Relaxed surfaces of Ti3Re2Cu (P4/mmm)

Miller indices refer to the conventional cell with roughly a = 3.1 Å, c = 9.2 Å. A slab's termination, or an adsorbate's site, needn't be the most stable one. Unless it was free, the lattice is the bulk crystal's, which may come from another functional.

A (110) slab (4 Cu, 8 Re and 12 Ti atoms), relaxed in r2SCAN:
24
Lattice="4.4314 0 0 0 9.0727 0 0 0 21.347" pbc="T T F"
Ti 2.216 0 7.449
Ti 2.216 2.911 7.375
Ti 2.216 6.162 7.375
Re 0 1.514 7.456
Cu 0 4.536 7.483
Re 0 7.559 7.456
Cu 2.216 4.536 9.438
Ti 0 2.998 9.545
Ti 0 6.075 9.545
Ti 0 0 9.568
Re 2.216 1.587 9.577
Re 2.216 7.485 9.577
Ti 2.216 0 11.779
Re 0 1.587 11.77
Ti 2.216 2.998 11.802
Ti 2.216 6.075 11.802
Re 0 7.485 11.77
Cu 0 4.536 11.909
Ti 0 0 13.898
Re 2.216 1.514 13.892
Cu 2.216 4.536 13.864
Re 2.216 7.559 13.892
Ti 0 2.911 13.972
Ti 0 6.162 13.972

A (110) slab with Cl added as an adsorbate (1 Cl, 8 Cu, 16 Re and 24 Ti atoms), relaxed in r2SCAN with the first 24 atoms held:
49
Lattice="8.8627 0 0 0 9.0727 0 0 0 21.347" pbc="T T F"
Ti 2.216 2.911 6.125
Ti 6.647 2.911 6.125
Ti 2.216 6.162 6.125
Ti 6.647 6.162 6.125
Ti 2.216 0 6.199
Ti 6.647 0 6.199
Re 0 1.514 6.206
Re 4.431 1.514 6.206
Cu 0 4.536 6.233
Cu 4.431 4.536 6.233
Re 0 7.559 6.206
Re 4.431 7.559 6.206
Cu 2.216 4.536 8.188
Cu 6.647 4.536 8.188
Ti 0 0 8.318
Ti 4.431 0 8.318
Re 2.216 1.587 8.327
Re 6.647 1.587 8.327
Ti 0 2.998 8.295
Ti 4.431 2.998 8.295
Ti 0 6.075 8.295
Ti 4.431 6.075 8.295
Re 2.216 7.485 8.327
Re 6.647 7.485 8.327
Re 4.431 1.577 10.513
Ti 6.633 2.993 10.546
Ti 2.205 6.068 10.545
Ti 6.646 6.07 10.547
Re 4.429 7.484 10.509
Re 8.857 7.484 10.518
Ti 2.221 9.068 10.537
Ti 6.64 9.069 10.525
Re 0 1.584 10.555
Ti 2.217 2.991 10.571
Cu 4.426 4.538 10.648
Cu 8.85 4.543 10.657
Re 6.58 1.519 12.637
Cu 6.629 4.547 12.603
Cu 2.207 4.555 12.613
Re 2.222 7.52 12.626
Re 6.652 7.55 12.638
Ti 4.412 9.062 12.645
Re 2.301 1.542 12.666
Ti 4.426 2.93 12.727
Ti 8.778 2.957 12.711
Ti 4.424 6.143 12.717
Ti 8.844 6.147 12.718
Ti 8.843 9.028 12.677
Cl 0.652 1.529 14.563

A (110) slab with Cl added as an adsorbate (1 Cl, 8 Cu, 16 Re and 24 Ti atoms), relaxed in r2SCAN with the first 24 atoms held:
49
Lattice="8.8627 0 0 0 9.0727 0 0 0 21.347" pbc="T T F"
Ti 2.216 2.911 6.125
Ti 6.647 2.911 6.125
Ti 2.216 6.162 6.125
Ti 6.647 6.162 6.125
Ti 2.216 0 6.199
Ti 6.647 0 6.199
Re 0 1.514 6.206
Re 4.431 1.514 6.206
Cu 0 4.536 6.233
Cu 4.431 4.536 6.233
Re 0 7.559 6.206
Re 4.431 7.559 6.206
Cu 2.216 4.536 8.188
Cu 6.647 4.536 8.188
Ti 0 0 8.318
Ti 4.431 0 8.318
Re 2.216 1.587 8.327
Re 6.647 1.587 8.327
Ti 0 2.998 8.295
Ti 4.431 2.998 8.295
Ti 0 6.075 8.295
Ti 4.431 6.075 8.295
Re 2.216 7.485 8.327
Re 6.647 7.485 8.327
Re 0 1.586 10.547
Re 4.431 1.571 10.529
Ti 2.215 6.066 10.545
Ti 6.648 6.066 10.545
Re 0 7.479 10.508
Re 4.431 7.487 10.513
Ti 2.225 9.068 10.535
Ti 6.638 9.068 10.535
Ti 2.235 2.987 10.564
Ti 6.628 2.987 10.564
Cu 0 4.563 10.611
Cu 4.431 4.537 10.668
Ti 0 3.021 12.635
Cu 2.226 4.548 12.61
Cu 6.636 4.548 12.61
Re 2.213 7.534 12.628
Re 6.65 7.534 12.628
Ti 0 9.001 12.642
Re 2.271 1.54 12.667
Re 6.592 1.54 12.667
Ti 4.431 2.917 12.748
Ti 0 6.135 12.716
Ti 4.431 6.145 12.719
Ti 4.431 9.071 12.656
Cl 0 1.529 14.532

A (110) slab with OH added as an adsorbate (8 Cu, 1 H, 1 O, 16 Re and 24 Ti atoms), relaxed in r2SCAN with the first 24 atoms held:
50
Lattice="8.8627 0 0 0 9.0727 0 0 0 21.347" pbc="T T F"
Ti 2.216 2.911 6.125
Ti 6.647 2.911 6.125
Ti 2.216 6.162 6.125
Ti 6.647 6.162 6.125
Ti 2.216 0 6.199
Ti 6.647 0 6.199
Re 0 1.514 6.206
Re 4.431 1.514 6.206
Cu 0 4.536 6.233
Cu 4.431 4.536 6.233
Re 0 7.559 6.206
Re 4.431 7.559 6.206
Cu 2.216 4.536 8.188
Cu 6.647 4.536 8.188
Ti 0 0 8.318
Ti 4.431 0 8.318
Re 2.216 1.587 8.327
Re 6.647 1.587 8.327
Ti 0 2.998 8.295
Ti 4.431 2.998 8.295
Ti 0 6.075 8.295
Ti 4.431 6.075 8.295
Re 2.216 7.485 8.327
Re 6.647 7.485 8.327
Re 4.439 1.579 10.504
Ti 6.633 3.001 10.54
Ti 2.207 6.071 10.55
Re 4.432 7.483 10.513
Re 8.86 7.487 10.52
Ti 2.222 9.07 10.535
Ti 6.645 9.069 10.524
Re 8.858 1.587 10.559
Ti 2.217 2.995 10.572
Cu 4.429 4.54 10.646
Ti 6.652 6.074 10.553
Cu 8.853 4.539 10.67
Re 2.312 1.531 12.639
Re 6.561 1.517 12.633
Cu 6.639 4.545 12.608
Cu 2.192 4.554 12.619
Re 2.223 7.526 12.632
Re 6.663 7.569 12.65
Ti 4.409 9.068 12.642
Ti 4.422 2.926 12.727
Ti 8.765 2.933 12.73
Ti 4.431 6.144 12.714
Ti 8.847 6.155 12.725
Ti 8.855 9.043 12.701
O 0.621 1.515 14.027
H 0.745 1.477 14.98

A (110) slab with OH added as an adsorbate (8 Cu, 1 H, 1 O, 16 Re and 24 Ti atoms), relaxed in r2SCAN with the first 24 atoms held:
50
Lattice="8.8627 0 0 0 9.0727 0 0 0 21.347" pbc="T T F"
Ti 2.216 2.911 6.125
Ti 6.647 2.911 6.125
Ti 2.216 6.162 6.125
Ti 6.647 6.162 6.125
Ti 2.216 0 6.199
Ti 6.647 0 6.199
Re 0 1.514 6.206
Re 4.431 1.514 6.206
Cu 0 4.536 6.233
Cu 4.431 4.536 6.233
Re 0 7.559 6.206
Re 4.431 7.559 6.206
Cu 2.216 4.536 8.188
Cu 6.647 4.536 8.188
Ti 0 0 8.318
Ti 4.431 0 8.318
Re 2.216 1.587 8.327
Re 6.647 1.587 8.327
Ti 0 2.998 8.295
Ti 4.431 2.998 8.295
Ti 0 6.075 8.295
Ti 4.431 6.075 8.295
Re 2.216 7.485 8.327
Re 6.647 7.485 8.327
Re 0 1.589 10.549
Re 4.431 1.573 10.524
Re 0 7.479 10.509
Re 4.431 7.487 10.518
Ti 2.219 9.068 10.533
Ti 6.643 9.068 10.533
Ti 2.235 2.991 10.56
Ti 6.628 2.991 10.56
Cu 0 4.559 10.621
Ti 2.212 6.068 10.55
Ti 6.651 6.068 10.55
Cu 4.431 4.537 10.671
Re 2.282 1.534 12.65
Re 6.581 1.534 12.65
Cu 2.217 4.541 12.618
Cu 6.645 4.541 12.618
Re 2.203 7.547 12.638
Re 6.659 7.547 12.638
Ti 4.431 0.012 12.651
Ti 0 3.009 12.652
Ti 0 6.142 12.721
Ti 4.431 6.148 12.714
Ti 0 9.012 12.675
Ti 4.431 2.912 12.751
O 0 1.519 14.016
H 0 1.509 14.978
